Relaxed structures: amorphous As24Sb13Ge11.5Te51.5

A learned potential made each cell by melting and quenching, and set its density. DFT then relaxed only the atoms.

A cell of the glass (As19Ge9Sb11Te41), relaxed in r2SCAN-D3:
80
Lattice="13.8151 0 0 0 13.8151 0 0 0 13.8151" pbc="T T T"
Te 6.587 1.789 0.048
As 7.214 9.57 0.673
As 9.137 8.07 1.03
Te 5.116 12.205 1.08
Te 3.637 4.311 1.549
As 4.966 0.893 1.926
As 0.944 6.411 2.001
As 10.132 2.308 2.19
Te 12.441 7.639 2.32
Te 12.899 13.544 2.329
Te 8.258 6.012 2.354
Te 2.468 8.501 2.397
As 4.7 7.057 2.519
Te 8.758 12.58 2.585
Te 6.105 9.499 3.107
Ge 6.956 0.482 3.382
Te 12.044 3.733 3.424
Ge 2.215 3.193 3.455
As 10.657 0.367 3.572
Ge 0.007 1.792 3.661
Te 8.157 2.744 3.916
Te 2.65 12.625 3.862
Te 9.904 9.672 4.279
Te 1.052 5.352 4.401
Sb 7.54 7.515 4.77
Ge 12.199 8.414 4.803
Te 4.95 6.123 4.952
Te 13.441 10.666 5.317
Te 3.919 2.68 5.405
Sb 2.396 9.902 5.63
As 6.268 13.415 5.63
Ge 3.828 0.083 5.684
Te 0.141 1.083 6.224
Te 9.526 5.577 6.235
Te 5.696 9.241 6.547
Ge 11.877 6.763 6.718
As 9.37 10.431 6.766
Te 10.819 12.598 6.946
Sb 7.1 1.72 6.996
Ge 7.099 11.378 6.956
As 11.993 2.499 7.196
Te 1.357 7.713 7.394
Te 13.386 4.729 7.573
As 2.956 13.687 7.988
Te 3.046 11.088 8.243
Te 6.13 4.93 8.349
Te 9.026 0.218 8.579
Te 11.27 8.311 8.718
Sb 8.594 6.298 8.827
Sb 0.028 9.718 8.861
Te 5.106 1.129 8.971
Sb 4.456 7.066 9.192
Te 2.22 3.108 9.414
Ge 7.102 12.218 9.365
As 10.169 4.196 9.549
Ge 12.008 1.701 9.713
Te 13.546 13.31 9.738
As 6.551 8.458 10.172
Te 9.042 10.668 10.426
As 13.771 3.283 10.708
Sb 12.224 5.541 10.815
As 4.054 3.727 11.158
Te 8.555 3.317 11.35
Te 0.689 8.963 11.526
Te 3.136 13.495 11.498
Te 4.827 9.979 11.583
Te 3.237 6.138 11.684
As 6.754 6.779 11.98
Te 12.16 10.108 12.389
Te 10.504 0.478 12.549
As 9.123 7.115 12.507
Sb 13.067 12.847 12.463
Sb 6.257 13.063 12.455
Sb 9.044 11.964 12.948
Te 0.367 2.37 13.12
Sb 3.188 2.142 13.2
As 9.132 4.82 13.44
Te 11.715 4.635 13.482
As 5.417 8.22 13.494
Te 2.02 12.27 13.618

A cell of the glass (As20Ge9Sb10Te42), relaxed in r2SCAN-D3:
81
Lattice="13.8699 0 0 0 13.8699 0 0 0 13.8699" pbc="T T T"
Sb 12.647 8.673 0.112
Te 3.893 1.642 0.337
Te 4.857 9.333 0.312
Sb 1.453 4.743 0.36
Te 4.514 4.922 0.66
Te 11.97 1.757 0.865
As 0.991 2.051 0.957
Te 7.626 10.807 0.995
Ge 11.095 5.254 1.21
Sb 12.861 12.862 1.619
Te 10.521 7.894 1.685
Te 8.046 1.481 1.842
Te 0.839 9.956 1.874
Ge 5.62 0.674 2.135
As 5.367 12.104 2.114
Ge 8.081 4.054 2.395
Te 10.514 11.942 3.491
Te 2.211 5.867 3.566
Te 1.987 13.013 3.623
Sb 1.327 2.013 3.658
Te 13.362 5.11 3.733
Te 6.307 5.355 3.842
Ge 1.055 8.277 3.818
Te 10.078 4.247 4.208
Te 12.523 1.343 4.398
As 12.608 7.573 4.401
Te 4.677 1.759 4.458
Te 6.328 11.809 4.482
Ge 4.187 13.085 5.211
As 12.259 11.254 5.285
Te 8.87 8.225 5.41
Ge 8.324 5.682 5.53
Te 2.389 9.669 5.538
As 13.527 13.361 5.97
As 6.665 2.237 6.116
Sb 4.249 7.763 6.475
Te 13.055 7.625 6.96
As 5.437 4.095 7.251
Te 11.594 4.622 7.318
Te 1.672 4.766 7.272
Ge 10.615 8.602 7.299
Te 2.519 1.404 7.359
As 11.295 10.942 7.554
As 4.16 13.246 7.664
Te 5.783 9.686 7.862
Te 9.021 12.15 7.896
Te 7.886 4.832 8.015
As 6.221 0.76 8.1
Sb 10.227 2.278 8.062
Te 12.33 0.238 8.325
Te 1.101 11.558 8.579
Te 3.188 7.022 8.958
As 4.889 2.583 9.204
Sb 0.331 3.645 9.417
Te 9.59 7.949 9.61
Sb 1.175 0.312 9.666
As 12.152 5.288 9.918
As 4.639 9.03 10.106
Te 0.093 8.245 10.199
Ge 2.849 10.694 10.347
Ge 9.264 11.76 10.501
Sb 10.416 3.393 10.779
Te 3.944 13.036 11.015
Te 6.604 3.239 11.129
As 11.656 11.276 11.052
As 11.513 8.798 11.207
As 7.42 10.273 11.158
Te 2.295 3.801 11.554
Sb 4.857 5.43 11.793
Te 12.209 1.485 11.904
Te 8.458 13.786 11.913
As 1.273 9.75 12.016
As 6.63 12.074 12.759
As 8.69 9.055 12.886
Te 12.698 5.554 12.952
Te 2.78 7.777 12.97
Te 0.691 12.953 12.968
Te 6.861 7.285 13.648
As 3.193 12.908 13.581
Te 11.139 11.346 13.745
Te 8.71 4.71 13.789

A cell of the glass (As19Ge9Sb11Te41), relaxed in r2SCAN-D3:
80
Lattice="13.8151 0 0 0 13.8151 0 0 0 13.8151" pbc="T T T"
Sb 6.451 13.457 0.026
Te 13.438 10.932 0.417
Ge 5.232 5.299 0.537
Te 10.418 8.652 0.707
As 0.858 0.925 0.758
Ge 3.809 7.338 1.158
As 9.289 0.58 1.342
As 2.832 13.341 1.27
Te 12.295 4.263 1.407
Te 1.186 7.276 1.428
Te 5.11 2.834 1.485
Te 7.474 6.261 1.479
As 1.95 11.04 1.741
As 9.108 3.032 1.782
Sb 1.19 4.111 2.23
Sb 6.716 9.714 2.203
As 12.237 9.495 2.335
Te 5.933 12.416 2.649
Te 11.563 0.445 2.747
As 7.094 2.785 3.28
Te 0.897 1.508 3.427
As 11.12 2.972 3.399
Te 4.531 8.375 3.478
Te 10.473 11.242 3.61
As 6.578 5.18 3.713
Te 0.857 11.474 4.056
Te 10.7 6.214 4.395
Te 8.542 9.355 4.38
Sb 0.969 8.617 4.633
Sb 4.256 0.826 4.994
Te 1.016 5.339 5.181
Ge 8.38 5.51 5.391
Te 8.945 13.402 5.387
Te 4.249 3.488 5.904
Te 8.528 3.11 6.28
As 1.639 2.851 6.42
Te 6.152 11.583 6.374
Sb 12.363 5.597 6.632
Te 12.704 9.069 6.557
Te 6.953 7.355 6.69
Te 2.121 13.78 6.687
Te 12.358 2.632 6.812
Te 3.047 8.569 6.902
As 5.997 0.338 6.982
Te 11.824 12.826 7.174
Sb 9.115 11.79 7.612
As 4.059 6.448 7.967
Ge 0.812 8.919 8.319
As 4.302 11.357 8.321
As 4.235 0.017 8.718
Sb 8.348 8.035 9.014
Te 2.008 2.97 9.172
Te 10.006 5.757 9.228
As 9.921 1.842 9.316
Sb 8.014 3.722 9.281
Ge 13.196 2.529 9.363
Ge 12.781 12.116 9.447
Ge 2.375 5.588 9.507
Te 0.077 6.796 9.644
As 8.561 13.665 9.69
Te 1.297 10.944 9.888
Te 6.052 10.576 10.091
Te 6.245 0.618 10.575
Sb 4.231 8.314 10.742
Te 13.329 0.385 10.858
Te 11.109 10.727 10.882
Te 6.703 7.075 11.291
Te 12.458 3.874 11.48
Ge 10.282 2.363 11.71
As 3.001 5.923 11.837
Ge 9.62 12.68 11.755
As 5.123 4.819 11.936
Te 8.282 3.784 12.374
Te 11.877 7.253 12.631
Sb 0.561 8.511 12.717
Te 3.823 12.96 12.704
Te 7.986 11.185 13.109
As 10.83 0.473 13.186
Te 2.081 2.963 13.424
Te 4.222 9.408 13.445

A cell of the glass (As20Ge10Sb10Te42), relaxed in r2SCAN-D3:
82
Lattice="13.9155 0 0 0 13.9155 0 0 0 13.9155" pbc="T T T"
As 3.243 11.736 0
Te 0.579 3.243 0.119
Te 10.107 0.2 0.334
Te 9.965 6.244 0.42
As 8.13 8.137 0.724
Te 5.074 5.582 0.786
As 9.758 9.973 1.045
As 12.229 4.237 1.057
Te 0.643 11.282 1.662
As 4.048 12.937 2.074
Sb 8.639 3.768 2.232
Sb 13.51 8.442 2.154
Te 4.866 9.152 2.161
As 11.029 2.49 2.404
Te 7.897 11.173 2.506
As 1.722 13.7 2.583
Sb 3.414 6.797 2.73
Ge 9.001 13.52 2.656
Te 6.937 1.308 2.759
Te 2.995 2.901 2.803
Ge 5.324 4.22 3.06
Ge 10.637 6.427 3.06
Te 12.24 12.709 3.147
As 12.9 5.406 3.157
Te 10.98 9.122 3.248
As 3.74 11.006 3.631
As 11.578 3.632 4.554
As 9.435 4.844 4.625
Te 7.529 7.694 4.621
As 10.344 0.04 4.66
Te 0.344 8.977 4.844
As 1.906 12.879 4.924
Ge 13.634 11.596 5.063
Te 5.762 11.88 5.163
Ge 2.789 2.677 5.388
Sb 4.833 5.92 5.386
As 9.933 11.818 5.82
Ge 6.13 9.416 5.966
Te 0.908 1.039 6.238
Te 4.973 1.439 6.253
Te 2.156 5.003 6.265
Te 3.834 8.342 6.482
Te 8.366 1.842 7.033
Te 12.387 5.948 7.105
Te 12.147 12.139 7.197
Te 11.026 8.371 7.383
Ge 8.145 12.501 7.509
Sb 8.502 7.152 7.662
Te 3.786 11.622 8.037
Te 10.99 2.097 8.113
Te 7.395 9.722 8.233
Sb 3.307 0.41 8.327
Te 5.714 4.67 8.564
Te 0.624 9.432 8.583
As 10.81 4.648 8.781
Ge 7.171 2.622 9.296
Te 9.696 12.425 9.681
Te 1.592 3.539 9.845
Te 1.748 11.495 10.078
Te 5.71 0.667 10.335
Sb 13.516 7.443 10.323
As 3.667 7.375 10.399
Te 8.752 6.601 10.628
Ge 8.258 0.121 11.037
Te 12.461 0.783 11.046
As 9.029 2.498 10.964
As 5.165 5.489 11.029
Te 11.678 4.847 11.359
Te 12.779 11.353 11.515
Ge 13.58 3.055 11.579
Te 3.569 3.517 11.743
As 1.746 6.624 11.781
Te 8.023 8.85 12.018
Te 5.217 11.228 12.199
Te 12.267 8.79 12.548
Sb 4.714 8.463 12.685
Te 2.318 13.861 12.697
Te 7.556 3.327 12.983
As 7.95 13.027 13.243
Te 1.917 8.675 13.383
Sb 13.538 13.283 13.466
Sb 6.136 1.027 13.833

A cell of the glass (As19Ge9Sb11Te42), relaxed in r2SCAN-D3:
81
Lattice="13.8804 0 0 0 13.8804 0 0 0 13.8804" pbc="T T T"
Sb 7.181 0.487 0.025
Te 2.572 6.012 0.122
Te 13.022 8.729 0.226
As 1.504 3.603 0.306
As 11.823 2.145 0.465
Sb 10.187 8.868 0.698
Ge 5.007 5.412 1.104
Te 6.814 9.003 1.151
Te 4.989 2.826 1.269
Ge 9.694 3.225 1.497
Te 5.511 12.266 1.525
Te 0.987 13.152 1.788
Te 10.984 11.935 2.407
Te 8.391 0.958 2.53
Te 1.378 3.254 2.974
Te 2.895 8.433 2.976
Sb 13.13 1.288 3.072
Te 8.176 5.694 3.105
Sb 13.395 5.668 3.088
Ge 4.675 6.575 3.276
Sb 12.974 10.069 3.286
Te 11.08 7.913 3.387
Ge 6.064 2.568 3.792
Te 4.336 0.451 4.145
Te 11.507 3.906 4.147
As 6.647 7.493 4.409
Sb 4.465 10.08 4.677
Te 4.132 4.684 5.029
Ge 10.422 11.965 4.961
Te 2.201 11.668 5.317
Te 8.064 11.031 5.486
Te 10.135 0.684 5.563
Te 8.405 4.694 5.723
Te 0.461 6.414 5.719
Te 0.193 0.559 5.756
Te 12.342 10.647 6.073
As 6.14 5.962 6.329
Sb 11.716 6.199 6.63
Ge 7.768 13.469 6.565
As 3.938 0.767 6.675
Sb 0.966 2.969 6.998
As 1.478 9.752 6.999
Te 3.972 8.746 7.178
Te 6.293 1.982 7.35
As 12.299 3.65 7.708
As 11.363 1.256 7.899
Te 4.88 12.445 7.882
Te 7.995 8.371 8.149
Te 12.546 8.072 8.755
As 8.62 13.269 8.943
As 1.77 11.288 8.965
As 1.598 1.399 9.124
As 9.262 1.752 9.053
Te 2.307 5.518 9.126
Te 5.577 4.032 9.178
Te 8.973 6.084 9.348
Te 13.11 12.081 9.303
As 6.324 0.095 9.487
As 13.37 0.645 10.197
Te 12.391 4.091 10.317
Sb 0.121 6.525 10.597
Ge 7.21 9.111 10.578
Te 2.16 9.216 10.551
Sb 1.888 3.376 10.938
Ge 10.772 7.214 10.982
Te 5.807 11.28 11.119
Te 5.654 7.181 11.433
Te 4.641 2.871 11.456
Te 9.619 9.611 11.466
Sb 10.35 1.682 11.702
Te 2.676 12.927 11.897
As 0.613 0.561 12.423
As 13.238 10.868 12.505
Te 9.452 13.08 12.738
Te 8.204 3.138 12.78
As 1.796 10.597 12.779
Te 9.389 6.215 13.625
Ge 6.758 6.732 13.722
As 5.087 10.424 13.665
As 13.01 13.006 13.829
Te 12.869 4.501 13.875

A cell of the glass (As20Ge10Sb10Te42), relaxed in r2SCAN-D3:
82
Lattice="13.9155 0 0 0 13.9155 0 0 0 13.9155" pbc="T T T"
Sb 7.143 9.596 0.19
Te 12.996 0.174 0.331
Te 13.058 9.84 0.335
As 0.486 3.834 0.543
Te 6.066 2.829 0.577
Te 8.395 4.349 0.6
As 0.952 6.322 0.573
Ge 5.545 11.642 0.815
Te 3.255 10.305 0.944
Te 9.376 10.949 1.205
Te 11.928 4.128 1.305
Sb 3.743 6.68 1.386
Sb 12.717 7.44 1.834
Te 4.21 4.005 2.195
Sb 6.489 7.896 2.405
Te 1.338 11.7 2.397
Te 6 12.661 3.159
Te 9.101 7.722 3.414
Ge 8.506 11.9 3.487
As 2.357 13.787 3.579
As 9.665 0.187 3.709
Te 8.802 4.122 3.715
Te 0.568 8.374 3.887
As 13.902 0.477 4.14
Te 0.882 3.86 4.244
Sb 4.92 9.481 4.231
Sb 11.699 3.353 4.306
Ge 8.216 1.844 4.85
As 6.078 5.727 4.781
Te 12.759 12.037 4.796
Te 3.752 6.993 4.871
Te 5.638 1.713 5.062
Ge 0.184 6.242 5.349
Sb 9.077 9.871 5.309
Te 11.559 5.891 5.597
Ge 10.881 13.622 5.805
As 4.984 3.975 6.166
Te 2.891 13.359 6.171
As 6.662 9.324 6.292
As 0.568 0.701 6.576
As 7.307 6.957 6.589
As 1.603 2.967 6.686
As 11.579 1.869 6.753
Sb 1.148 10.739 6.888
Te 9.082 2.354 7.306
Te 9.316 12.358 7.467
Te 1.587 6.215 7.593
Te 12.885 9.001 7.723
Te 3.502 9.402 8.129
Ge 10.343 9.839 8.065
As 6.244 4.017 8.291
Te 13.824 4.111 8.291
Te 5.641 6.555 8.63
Te 5.089 0.495 9.109
Te 13.783 11.862 9.127
Te 9.969 6.822 9.158
As 5.009 11.305 9.175
Te 7.382 9.987 9.372
Te 4.144 3.055 9.534
Te 0.726 0.451 10.062
Te 10.633 0.539 10.235
As 10.487 4.481 10.239
Te 10.99 10.825 10.806
As 13.046 7.087 10.915
Ge 7.985 7.063 11.026
As 6.393 0.727 11.373
Ge 8.541 13.469 11.419
Te 8.137 4.286 11.463
Te 3.934 11.036 11.527
Te 2.723 5.389 11.623
As 8.495 10.975 11.591
Te 0.054 3.622 11.822
As 11.85 5.333 12.184
Ge 11.729 8.71 12.243
As 1.18 7.418 12.315
Sb 1.116 13.085 12.529
Te 4.912 6.841 12.719
Sb 11.226 1.812 12.767
Ge 4.996 13.114 12.768
Te 9.782 7.367 13.286
Te 3.125 0.87 13.527
Te 8.897 0.529 13.819
